Relaxed crystal structures

Pr23Mg4Pt7 (P63mc), relaxed in r2SCAN:
{"group": "P6_3mc", "cell": {"a": 10.204, "c": 23.158}, "sites": [["Pr", "6c", 0.5393, 0.4607, 0.085], ["Pr", "6c", 0.2111, 0.7889, 0.9905], ["Pr", "6c", 0.7934, 0.2066, 0.9463], ["Pr", "6c", 0.4567, 0.5433, 0.8557], ["Pr", "6c", 0.7977, 0.2023, 0.7825], ["Pr", "6c", 0.2063, 0.7937, 0.7199], ["Pr", "6c", 0.8706, 0.1294, 0.6346], ["Pr", "2b", "1/3", "2/3", 0.1433], ["Pr", "2a", 0, 0, 0.9965], ["Pt", "6c", 0.8575, 0.1425, 0.0634], ["Pt", "6c", 0.5224, 0.4776, 0.7102], ["Pt", "2b", "1/3", "2/3", 0.3613], ["Mg", "6c", 0.105, 0.895, 0.8625], ["Mg", "2a", 0, 0, 0.7502]]}

Pr5Pt2Bi (I4/mcm), relaxed in r2SCAN:
{"group": "I4/mcm", "cell": {"a": 8.194, "c": 14.064}, "sites": [["Pr", "4c", 0, 0, 0], ["Pr", "16l", 0.156, 0.656, 0.1358], ["Pt", "8h", 0.3609, 0.8609, 0], ["Bi", "4a", 0, 0, 0.25]]}

Pr3Y2Pt3 (P63/mcm), relaxed in r2SCAN:
{"group": "P6_3/mcm", "cell": {"a": 8.576, "c": 6.48}, "sites": [["Pr", "6g", 0.2539, 0, 0.25], ["Y", "4d", "1/3", "2/3", 0], ["Pt", "6g", 0.603, 0, 0.25]]}

Pr2Pt2In (P4/mbm), relaxed in r2SCAN:
{"group": "P4/mbm", "cell": {"a": 7.893, "c": 3.892}, "sites": [["Pr", "4h", 0.1734, 0.6734, 0.5], ["Pt", "4g", 0.3716, 0.8716, 0], ["In", "2a", 0, 0, 0]]}

Pr5Pt2Bi (I4/mcm), relaxed in PBEsol:
{"group": "I4/mcm", "cell": {"a": 8.084, "c": 13.819}, "sites": [["Pr", "4c", 0, 0, 0], ["Pr", "16l", 0.1576, 0.6576, 0.1375], ["Pt", "8h", 0.365, 0.865, 0], ["Bi", "4a", 0, 0, 0.25]]}

Pr2Y3Pt2Bi (I-42m), relaxed in PBEsol:
{"group": "I-42m", "cell": {"a": 7.909, "c": 13.603}, "sites": [["Y", "4d", 0, 0.5, 0.25], ["Y", "8i", 0.1549, 0.1549, 0.1162], ["Pr", "8i", 0.1615, 0.1615, 0.3881], ["Pt", "8i", 0.3634, 0.3634, 0.2509], ["Bi", "4c", 0, 0.5, 0]]}

Pr2Y3Pt2Bi (I-42m), relaxed in r2SCAN:
{"group": "I-42m", "cell": {"a": 8.016, "c": 13.764}, "sites": [["Y", "4d", 0, 0.5, 0.25], ["Y", "8i", 0.1534, 0.1534, 0.1168], ["Pr", "8i", 0.1606, 0.1606, 0.3864], ["Pt", "8i", 0.3608, 0.3608, 0.2504], ["Bi", "4c", 0, 0.5, 0]]}

Pr2Y3Pt3 (P-421c), relaxed in r2SCAN:
{"group": "P-42_1c", "cell": {"a": 7.797, "c": 13.504}, "sites": [["Y", "4d", 0, 0.5, 0.2126], ["Y", "8e", 0.1829, 0.1386, 0.1131], ["Pr", "8e", 0.1495, 0.1884, 0.396], ["Pt", "8e", 0.364, 0.3647, 0.2473], ["Pt", "4d", 0, 0.5, -0.0041]]}

Pr4YPt2Bi (I4/mcm), relaxed in r2SCAN:
{"group": "I4/mcm", "cell": {"a": 8.217, "c": 13.668}, "sites": [["Y", "4c", 0, 0, 0], ["Pr", "16l", 0.1586, 0.6586, 0.1351], ["Pt", "8h", 0.3609, 0.8609, 0], ["Bi", "4a", 0, 0, 0.25]]}

CaPr2Y2Pt2Bi (I-42m), relaxed in r2SCAN:
{"group": "I-42m", "cell": {"a": 7.996, "c": 13.87}, "sites": [["Ca", "4d", 0, 0.5, 0.25], ["Y", "8i", 0.1538, 0.1538, 0.1158], ["Pr", "8i", 0.1594, 0.1594, 0.3863], ["Pt", "8i", 0.364, 0.364, 0.2516], ["Bi", "4c", 0, 0.5, 0]]}

PrYPt (Pnma), relaxed in PBEsol:
{"group": "Pnma", "cell": {"a": 7.193, "b": 4.817, "c": 8.828}, "sites": [["Pr", "4c", 0.0099, 0.25, 0.6735], ["Y", "4c", 0.1433, 0.25, 0.0818], ["Pt", "4c", 0.7511, 0.25, 0.0894]]}

PrSmPt (Pnma), relaxed in r2SCAN:
{"group": "Pnma", "cell": {"a": 7.363, "b": 4.919, "c": 8.991}, "sites": [["Pr", "4c", 0.0059, 0.25, 0.6696], ["Sm", "4c", 0.1423, 0.25, 0.0863], ["Pt", "4c", 0.75, 0.25, 0.0855]]}

Pr6Y17Mg4Pt7 (P63mc), relaxed in PBEsol:
{"group": "P6_3mc", "cell": {"a": 9.775, "c": 22.1}, "sites": [["Y", "6c", 0.5408, 0.4592, 0.085], ["Pr", "6c", 0.2116, 0.7884, 0.9909], ["Y", "6c", 0.7909, 0.2091, 0.9466], ["Pr", "6c", 0.4575, 0.5425, 0.8547], ["Y", "6c", 0.7983, 0.2017, 0.7802], ["Y", "6c", 0.2072, 0.7928, 0.7173], ["Y", "6c", 0.8699, 0.1301, 0.6344], ["Y", "2b", "1/3", "2/3", 0.14], ["Y", "2a", 0, 0, 0.9962], ["Pt", "6c", 0.8565, 0.1435, 0.0632], ["Pt", "6c", 0.5231, 0.4769, 0.707], ["Pt", "2b", "1/3", "2/3", 0.3602], ["Mg", "6c", 0.1052, 0.8948, 0.8619], ["Mg", "2a", 0, 0, 0.7469]]}

Pr3Nd2Pt2Bi (I-42m), relaxed in r2SCAN:
{"group": "I-42m", "cell": {"a": 8.183, "c": 13.931}, "sites": [["Pr", "4d", 0, 0.5, 0.25], ["Nd", "8i", 0.1547, 0.1547, 0.1145], ["Pr", "8i", 0.1565, 0.1565, 0.3871], ["Pt", "8i", 0.3619, 0.3619, 0.2502], ["Bi", "4c", 0, 0.5, 0]]}

Pr3Nd2Pt2Bi (Pna21), relaxed in r2SCAN:
{"group": "Pna2_1", "cell": {"a": 12.671, "b": 8.044, "c": 9.294}, "sites": [["Pr", "4a", 0.0771, 0.1994, 0.057], ["Nd", "4a", 0.0936, 0.1532, 0.4968], ["Pr", "4a", 0.2252, 0.8381, 0.2816], ["Nd", "4a", 0.313, 0.3443, 0.2982], ["Pr", "4a", 0.0136, 0.5504, 0.2558], ["Bi", "4a", 0.3297, 0.0664, 0.0317], ["Pt", "4a", 0.3258, 0.0438, 0.5092], ["Pt", "4a", 0.4974, 0.5642, 0.2737]]}

Pr3Nd2Pt2Bi (Fmm2), relaxed in r2SCAN:
{"group": "Fmm2", "cell": {"a": 11.593, "b": 11.572, "c": 13.903}, "sites": [["Nd", "8b", 0.25, 0.25, 0.25], ["Nd", "8d", 0.1555, 0, 0.1153], ["Pr", "8c", 0, 0.156, 0.8869], ["Pr", "8d", 0.1566, 0, 0.3872], ["Pr", "8c", 0, 0.1566, 0.614], ["Pt", "8d", 0.361, 0, 0.2497], ["Pt", "8c", 0, 0.3625, 0.7496], ["Bi", "8b", 0.25, 0.25, 0.0006]]}
